Relaxed structures: Pm-3m HfRu(110) on R-3m RbNdO2(10-14)

6 cells of HfRu(110) on 3 of RbNdO2(10-14), with [1-12] along [20-2-1]; the film is strained by −1.7% and −2.2% in the plane and +1.7% along its normal. The learned potential PET-MAD placed the film on the substrate, for up to three pairs of terminations. DFT then relaxed up to 6 Å on each side of the interface, with the rest of the substrate held and the rest of the film rigid, and the same atoms of each slab alone.

The interface (36 Hf, 21 Nd, 42 O, 21 Rb and 36 Ru atoms), relaxed in r2SCAN+rVV10:
156
Lattice="0 7.7528 0 -10.9017 0 0 0 0 44.8" pbc="T T F"
Rb -10.897 5.156 6.702
Rb -7.263 5.156 6.702
Rb -3.629 5.156 6.702
O -9.087 7.481 6.929
O -5.453 7.481 6.929
O -1.819 7.481 6.929
Nd -7.27 1.206 7.052
Nd -3.636 1.206 7.052
Nd -0.003 1.206 7.052
O -9.086 2.878 7.245
O -5.452 2.878 7.245
O -1.818 2.878 7.245
O -10.9 1.465 9.401
O -7.267 1.465 9.401
O -3.633 1.465 9.401
Nd -9.088 3.103 9.63
Nd -5.454 3.103 9.63
Nd -1.82 3.103 9.63
Rb -9.081 6.901 9.684
Rb -5.447 6.901 9.684
Rb -1.813 6.901 9.684
O -7.268 4.665 9.91
O -3.634 4.665 9.91
O 0 4.665 9.91
O -9.085 3.244 12.152
O -5.451 3.244 12.152
O -1.817 3.244 12.152
Rb -7.268 0.94 12.387
Rb -3.634 0.94 12.387
Rb 0 0.94 12.387
Nd -7.268 4.816 12.387
Nd -3.634 4.816 12.387
Nd 0 4.816 12.387
O -9.085 6.388 12.623
O -5.451 6.388 12.623
O -1.817 6.388 12.623
O -7.268 4.948 14.798
O -3.634 4.948 14.798
O 0 4.948 14.798
Rb -9.085 2.643 15.034
Rb -5.451 2.643 15.034
Rb -1.817 2.643 15.034
Nd -9.085 6.519 15.034
Nd -5.451 6.519 15.034
Nd -1.817 6.519 15.034
O -7.268 0.338 15.269
O -3.634 0.338 15.269
O 0 0.338 15.269
O -9.085 6.651 17.444
O -5.451 6.651 17.444
O -1.817 6.651 17.444
Nd -7.268 0.47 17.68
Nd -3.634 0.47 17.68
Nd 0 0.47 17.68
Rb -7.268 4.346 17.68
Rb -3.634 4.346 17.68
Rb 0 4.346 17.68
O -9.085 2.042 17.916
O -5.451 2.042 17.916
O -1.817 2.042 17.916
O -10.886 0.613 20.095
O -7.261 0.593 20.112
O -3.651 0.624 20.079
Nd -5.446 2.212 20.334
Nd -1.825 2.161 20.307
Rb -1.797 6.041 20.341
Rb -9.111 6.072 20.312
Nd -9.069 2.201 20.374
Rb -5.438 6.083 20.421
O -3.654 3.795 20.648
O -10.879 3.719 20.663
O -7.26 3.801 20.78
O -1.891 2.228 22.642
O -9.062 2.29 22.713
O -5.414 2.273 22.657
O -1.705 5.275 22.918
Nd -3.533 3.878 23.037
Rb -7.187 0.005 23.059
Rb -0.036 0.005 23.138
Nd -0.151 3.61 23.082
Rb -3.636 0.031 23.161
Nd -7.147 3.511 23.277
O -5.543 5.317 23.719
O -9.638 4.536 24.912
Hf -5.611 5.46 25.746
Hf -9.316 2.851 26.205
Hf -0.205 5.388 26.224
Hf -7.478 0.267 26.417
Hf -2.045 0.26 26.412
Ru -6.572 2.842 26.435
Hf -3.883 2.84 26.443
Ru -8.283 5.511 26.401
Ru -10.222 0.246 26.499
Ru -4.764 0.286 26.508
Ru -1.181 2.814 26.487
Ru -2.928 5.408 26.472
Hf -7.449 4.164 28.534
Hf -0.2 1.555 28.632
Ru -10.201 4.134 28.64
Hf -2.019 4.149 28.636
Hf -9.316 6.697 28.611
Hf -3.903 6.676 28.595
Hf -5.678 1.545 28.664
Ru -2.943 1.532 28.72
Ru -8.394 1.562 28.675
Ru -4.755 4.117 28.712
Ru -6.591 6.717 28.69
Ru -1.135 6.715 28.691
Hf -9.288 2.853 30.944
Hf -2.042 0.249 30.956
Ru -10.212 0.26 30.981
Hf -7.494 0.251 30.958
Ru -4.767 0.251 30.988
Ru -6.581 2.843 30.983
Hf -3.85 2.844 30.969
Ru -1.119 2.843 30.986
Ru -8.397 5.422 30.972
Hf -5.679 5.421 30.954
Ru -2.945 5.427 30.987
Hf -0.215 5.428 30.963
Ru -8.395 1.549 33.268
Hf -5.669 1.549 33.268
Ru -2.944 1.549 33.268
Hf -0.218 1.549 33.268
Ru -10.211 4.134 33.268
Hf -7.486 4.134 33.268
Ru -4.761 4.134 33.268
Hf -2.035 4.134 33.268
Hf -9.303 6.718 33.268
Ru -6.578 6.718 33.268
Hf -3.852 6.718 33.268
Ru -1.127 6.718 33.268
Ru -10.209 0.257 35.58
Hf -7.483 0.256 35.634
Ru -4.758 0.257 35.58
Hf -2.032 0.256 35.634
Hf -9.3 2.84 35.634
Ru -6.575 2.841 35.58
Hf -3.849 2.84 35.634
Ru -1.124 2.841 35.58
Ru -8.392 5.425 35.58
Hf -5.666 5.424 35.634
Ru -2.941 5.425 35.58
Hf -0.215 5.424 35.634
Ru -8.392 1.548 37.733
Ru -2.941 1.548 37.733
Ru -10.209 4.133 37.733
Ru -4.758 4.133 37.733
Ru -6.575 6.717 37.733
Ru -1.124 6.717 37.733
Hf -5.664 1.548 37.988
Hf -0.213 1.548 37.988
Hf -7.481 4.133 37.988
Hf -2.03 4.133 37.988
Hf -9.297 6.717 37.988
Hf -3.847 6.717 37.988

The strained slab of Pm-3m HfRu(110) alone (36 Hf and 36 Ru atoms), relaxed in r2SCAN+rVV10:
72
Lattice="0 7.7528 0 -10.9017 0 0 0 0 25.6" pbc="T T F"
Hf -7.488 0.302 6.977
Hf -2.038 0.302 6.977
Hf -9.306 2.887 6.977
Hf -3.855 2.887 6.977
Hf -5.672 5.471 6.977
Hf -0.221 5.471 6.977
Ru -10.214 0.302 7.196
Ru -4.763 0.302 7.196
Ru -6.58 2.887 7.196
Ru -1.129 2.887 7.196
Ru -8.397 5.471 7.196
Ru -2.946 5.471 7.196
Hf -5.672 1.595 9.315
Hf -0.221 1.595 9.315
Hf -7.489 4.179 9.315
Hf -2.038 4.179 9.315
Hf -9.306 6.763 9.314
Hf -3.855 6.763 9.314
Ru -8.397 1.595 9.364
Ru -2.946 1.595 9.364
Ru -10.214 4.179 9.365
Ru -4.763 4.179 9.365
Ru -6.58 6.763 9.364
Ru -1.129 6.763 9.364
Hf -7.489 0.303 11.648
Hf -2.038 0.303 11.648
Hf -9.306 2.887 11.648
Hf -3.855 2.887 11.648
Hf -5.672 5.471 11.648
Hf -0.221 5.471 11.648
Ru -10.214 0.303 11.67
Ru -4.764 0.303 11.67
Ru -6.581 2.887 11.67
Ru -1.13 2.887 11.67
Ru -8.398 5.471 11.67
Ru -2.947 5.471 11.67
Ru -8.398 1.595 13.957
Hf -5.672 1.595 13.957
Ru -2.947 1.595 13.957
Hf -0.222 1.595 13.957
Ru -10.215 4.179 13.957
Hf -7.489 4.179 13.957
Ru -4.764 4.179 13.957
Hf -2.039 4.179 13.957
Hf -9.306 6.763 13.957
Ru -6.581 6.763 13.957
Hf -3.856 6.763 13.957
Ru -1.13 6.763 13.957
Ru -10.212 0.302 16.269
Hf -7.486 0.301 16.323
Ru -4.761 0.302 16.269
Hf -2.035 0.301 16.323
Hf -9.303 2.886 16.323
Ru -6.578 2.886 16.269
Hf -3.852 2.886 16.323
Ru -1.127 2.886 16.269
Ru -8.395 5.471 16.269
Hf -5.669 5.47 16.323
Ru -2.944 5.471 16.269
Hf -0.218 5.47 16.323
Ru -8.395 1.594 18.422
Ru -2.944 1.594 18.422
Ru -10.212 4.178 18.422
Ru -4.761 4.178 18.422
Ru -6.578 6.763 18.422
Ru -1.127 6.763 18.422
Hf -5.667 1.594 18.677
Hf -0.216 1.594 18.677
Hf -7.484 4.178 18.677
Hf -2.033 4.178 18.677
Hf -9.301 6.762 18.677
Hf -3.85 6.762 18.677
